Relaxed surfaces of InNNi3 (Pm-3m)

Miller indices refer to the conventional cell with roughly a = 3.8 Å. A slab's termination, or an adsorbate's site, needn't be the most stable one. Unless it was free, the lattice is the bulk crystal's, which may come from another functional.

A (100) slab (3 In, 3 N and 9 Ni atoms), relaxed in RPBE with the first 7 atoms held:
15
Lattice="3.9116 0 0 0 3.9116 0 0 0 24.119" pbc="T T F"
In 0 0 5.622
Ni 1.956 1.956 6.031
Ni 1.956 0 7.896
Ni 0 1.956 7.896
N 1.956 1.956 7.882
In 0 0 9.832
Ni 1.956 1.956 9.832
Ni 1.956 0 11.792
Ni 0 1.956 11.792
N 1.956 1.956 11.79
In 0 0 13.777
Ni 1.956 1.956 13.751
Ni 1.956 0 15.618
Ni 0 1.956 15.618
N 1.956 1.956 15.717

A (100) slab with H added as an adsorbate (1 H, 12 In, 12 N and 36 Ni atoms), relaxed in RPBE with the first 32 atoms held:
61
Lattice="7.8232 0 0 0 7.8232 0 0 0 24.119" pbc="T T F"
N 1.956 1.956 5.906
N 5.867 1.956 5.906
N 1.956 5.867 5.906
N 5.867 5.867 5.906
Ni 1.956 0 6.005
Ni 5.867 0 6.005
Ni 0 1.956 6.005
Ni 3.912 1.956 6.005
Ni 1.956 3.912 6.005
Ni 5.867 3.912 6.005
Ni 0 5.867 6.005
Ni 3.912 5.867 6.005
In 0 0 7.846
In 3.912 0 7.846
In 0 3.912 7.846
In 3.912 3.912 7.846
Ni 1.956 1.956 7.872
Ni 5.867 1.956 7.872
Ni 1.956 5.867 7.872
Ni 5.867 5.867 7.872
Ni 1.956 0 9.832
Ni 5.867 0 9.832
Ni 0 1.956 9.832
N 1.956 1.956 9.832
Ni 3.912 1.956 9.832
N 5.867 1.956 9.832
Ni 1.956 3.912 9.832
Ni 5.867 3.912 9.832
Ni 0 5.867 9.832
N 1.956 5.867 9.832
Ni 3.912 5.867 9.832
N 5.867 5.867 9.832
In 0.007 0.007 11.806
In 3.904 0.007 11.806
Ni 1.956 1.956 11.798
Ni 5.867 1.956 11.78
In 0.007 3.904 11.806
In 3.904 3.904 11.806
Ni 1.956 5.867 11.78
Ni 5.867 5.867 11.781
N 5.867 1.956 13.727
Ni 5.867 3.915 13.694
N 1.956 5.867 13.727
Ni 3.915 5.867 13.694
N 5.867 5.867 13.748
Ni 7.82 5.867 13.694
Ni 5.867 7.82 13.694
N 1.956 1.956 13.753
Ni 3.913 1.956 13.768
Ni 7.822 1.956 13.768
Ni 1.956 3.913 13.768
Ni 1.956 7.822 13.768
Ni 5.867 1.956 15.58
Ni 1.956 5.867 15.58
Ni 5.867 5.867 15.609
Ni 1.956 1.956 15.66
In 0.005 0.005 15.998
In 3.906 0.005 15.998
In 0.005 3.906 15.998
In 3.906 3.906 15.998
H 1.956 1.956 17.174

A (100) slab with H added as an adsorbate (1 H, 12 In, 12 N and 36 Ni atoms), relaxed in RPBE with the first 28 atoms held:
61
Lattice="7.8232 0 0 0 7.8232 0 0 0 24.119" pbc="T T F"
In 0 0 5.622
In 3.912 0 5.622
In 0 3.912 5.622
In 3.912 3.912 5.622
Ni 1.956 1.956 6.031
Ni 5.867 1.956 6.031
Ni 1.956 5.867 6.031
Ni 5.867 5.867 6.031
Ni 1.956 0 7.896
Ni 5.867 0 7.896
Ni 0 1.956 7.896
N 1.956 1.956 7.882
Ni 3.912 1.956 7.896
N 5.867 1.956 7.882
Ni 1.956 3.912 7.896
Ni 5.867 3.912 7.896
Ni 0 5.867 7.896
N 1.956 5.867 7.882
Ni 3.912 5.867 7.896
N 5.867 5.867 7.882
In 0 0 9.832
In 3.912 0 9.832
Ni 1.956 1.956 9.832
Ni 5.867 1.956 9.832
In 0 3.912 9.832
In 3.912 3.912 9.832
Ni 1.956 5.867 9.832
Ni 5.867 5.867 9.832
N 1.956 1.956 11.766
Ni 3.92 1.956 11.789
N 5.867 1.956 11.801
Ni 7.814 1.956 11.789
Ni 1.956 3.92 11.789
Ni 5.867 3.915 11.814
N 1.956 5.867 11.801
Ni 3.915 5.867 11.814
N 5.867 5.867 11.801
Ni 7.819 5.867 11.814
Ni 1.956 7.814 11.789
Ni 5.867 7.819 11.814
Ni 1.956 1.956 13.623
In 0.021 0.021 13.8
In 3.89 0.021 13.8
Ni 5.867 1.956 13.769
In 0.021 3.89 13.8
In 3.89 3.89 13.8
Ni 1.956 5.867 13.769
Ni 5.867 5.867 13.768
Ni 5.867 -0.001 15.627
Ni 5.867 3.912 15.627
Ni -0.001 5.867 15.627
Ni 3.912 5.867 15.627
Ni 3.914 1.956 15.67
N 5.867 1.956 15.723
Ni 7.82 1.956 15.67
Ni 1.956 3.914 15.67
N 1.956 5.867 15.723
N 5.867 5.867 15.719
Ni 1.956 7.82 15.67
N 1.956 1.956 16.225
H 1.956 1.956 17.257

A (100) slab (12 In, 12 N and 36 Ni atoms), relaxed in RPBE with the first 28 atoms held:
60
Lattice="7.8232 0 0 0 7.8232 0 0 0 24.119" pbc="T T F"
In 0 0 5.622
In 3.912 0 5.622
In 0 3.912 5.622
In 3.912 3.912 5.622
Ni 1.956 1.956 6.031
Ni 5.867 1.956 6.031
Ni 1.956 5.867 6.031
Ni 5.867 5.867 6.031
Ni 1.956 0 7.896
Ni 5.867 0 7.896
Ni 0 1.956 7.896
N 1.956 1.956 7.882
Ni 3.912 1.956 7.896
N 5.867 1.956 7.882
Ni 1.956 3.912 7.896
Ni 5.867 3.912 7.896
Ni 0 5.867 7.896
N 1.956 5.867 7.882
Ni 3.912 5.867 7.896
N 5.867 5.867 7.882
In 0 0 9.832
In 3.912 0 9.832
Ni 1.956 1.956 9.832
Ni 5.867 1.956 9.832
In 0 3.912 9.832
In 3.912 3.912 9.832
Ni 1.956 5.867 9.832
Ni 5.867 5.867 9.832
Ni 1.956 0 11.8
Ni 5.867 0 11.8
Ni 0 1.956 11.8
N 1.956 1.956 11.792
Ni 3.912 1.956 11.8
N 5.867 1.956 11.794
Ni 1.956 3.912 11.8
Ni 5.867 3.912 11.8
Ni 0 5.867 11.8
N 1.956 5.867 11.794
Ni 3.912 5.867 11.8
N 5.867 5.867 11.793
In 0 0 13.781
In 3.911 0 13.781
Ni 1.956 1.956 13.756
Ni 5.867 1.956 13.757
In 0 3.911 13.781
In 3.911 3.911 13.781
Ni 1.956 5.867 13.757
Ni 5.867 5.867 13.757
Ni 1.956 0 15.622
Ni 5.867 0 15.621
Ni 0 1.956 15.622
Ni 3.911 1.956 15.622
Ni 1.956 3.911 15.622
Ni 5.867 3.912 15.621
Ni 0 5.867 15.621
Ni 3.912 5.867 15.621
N 1.956 1.956 15.723
N 5.867 1.956 15.722
N 1.956 5.867 15.722
N 5.867 5.867 15.722

A (100) slab with CH3 added as an adsorbate (1 C, 3 H, 12 In, 12 N and 36 Ni atoms), relaxed in RPBE with the first 32 atoms held:
64
Lattice="7.8232 0 0 0 7.8232 0 0 0 24.119" pbc="T T F"
N 1.956 1.956 5.906
N 5.867 1.956 5.906
N 1.956 5.867 5.906
N 5.867 5.867 5.906
Ni 1.956 0 6.005
Ni 5.867 0 6.005
Ni 0 1.956 6.005
Ni 3.912 1.956 6.005
Ni 1.956 3.912 6.005
Ni 5.867 3.912 6.005
Ni 0 5.867 6.005
Ni 3.912 5.867 6.005
In 0 0 7.846
In 3.912 0 7.846
In 0 3.912 7.846
In 3.912 3.912 7.846
Ni 1.956 1.956 7.872
Ni 5.867 1.956 7.872
Ni 1.956 5.867 7.872
Ni 5.867 5.867 7.872
Ni 1.956 0 9.832
Ni 5.867 0 9.832
Ni 0 1.956 9.832
N 1.956 1.956 9.832
Ni 3.912 1.956 9.832
N 5.867 1.956 9.832
Ni 1.956 3.912 9.832
Ni 5.867 3.912 9.832
Ni 0 5.867 9.832
N 1.956 5.867 9.832
Ni 3.912 5.867 9.832
N 5.867 5.867 9.832
In 0.015 0.015 11.803
In 3.896 0.016 11.802
Ni 1.955 1.956 11.831
Ni 5.868 1.956 11.777
In 0.015 3.896 11.803
In 3.896 3.895 11.802
Ni 1.956 5.867 11.777
Ni 5.867 5.867 11.767
Ni 5.867 0 13.673
N 5.864 1.956 13.719
Ni 5.867 3.911 13.673
Ni 0 5.867 13.675
N 1.955 5.867 13.72
Ni 3.911 5.867 13.671
N 5.867 5.867 13.715
Ni 1.954 0.007 13.785
Ni 0.003 1.956 13.786
N 1.952 1.956 13.837
Ni 3.899 1.956 13.784
Ni 1.954 3.904 13.785
Ni 5.855 1.956 15.569
Ni 1.967 5.867 15.57
Ni 5.865 5.867 15.575
Ni 1.937 1.956 15.787
In 3.936 3.933 15.94
In 7.798 3.941 15.94
In 3.936 7.802 15.94
In 7.798 7.794 15.94
C 1.902 1.956 17.829
H 0.877 1.956 18.229
H 2.403 1.073 18.255
H 2.403 2.838 18.255

A (100) slab with CH3 added as an adsorbate (1 C, 3 H, 12 In, 12 N and 36 Ni atoms), relaxed in RPBE with the first 28 atoms held:
64
Lattice="7.8232 0 0 0 7.8232 0 0 0 24.119" pbc="T T F"
In 0 0 5.622
In 3.912 0 5.622
In 0 3.912 5.622
In 3.912 3.912 5.622
Ni 1.956 1.956 6.031
Ni 5.867 1.956 6.031
Ni 1.956 5.867 6.031
Ni 5.867 5.867 6.031
Ni 1.956 0 7.896
Ni 5.867 0 7.896
Ni 0 1.956 7.896
N 1.956 1.956 7.882
Ni 3.912 1.956 7.896
N 5.867 1.956 7.882
Ni 1.956 3.912 7.896
Ni 5.867 3.912 7.896
Ni 0 5.867 7.896
N 1.956 5.867 7.882
Ni 3.912 5.867 7.896
N 5.867 5.867 7.882
In 0 0 9.832
In 3.912 0 9.832
Ni 1.956 1.956 9.832
Ni 5.867 1.956 9.832
In 0 3.912 9.832
In 3.912 3.912 9.832
Ni 1.956 5.867 9.832
Ni 5.867 5.867 9.832
N 1.956 1.956 11.76
Ni 3.922 1.956 11.786
N 5.867 1.956 11.803
Ni 7.813 1.956 11.786
Ni 1.956 3.922 11.786
Ni 5.867 3.915 11.818
N 1.956 5.867 11.803
Ni 3.915 5.867 11.818
N 5.867 5.867 11.804
Ni 7.82 5.867 11.818
Ni 1.956 7.813 11.785
Ni 5.867 7.82 11.818
Ni 1.956 1.954 13.612
In 0.024 0.024 13.803
In 3.887 0.024 13.803
Ni 5.867 1.956 13.773
In 0.024 3.887 13.803
In 3.888 3.887 13.803
Ni 1.956 5.866 13.773
Ni 5.867 5.868 13.772
Ni 5.867 0.004 15.627
Ni 5.867 3.908 15.628
Ni 0.004 5.868 15.627
Ni 3.908 5.868 15.627
Ni 1.956 0.023 15.672
Ni 0.02 1.954 15.672
Ni 3.891 1.954 15.672
N 5.867 1.956 15.726
Ni 1.956 3.894 15.672
N 1.956 5.869 15.726
N 5.867 5.867 15.72
N 1.956 1.966 16.346
C 1.956 1.955 17.859
H 1.956 0.925 18.244
H 1.065 2.467 18.254
H 2.847 2.467 18.254
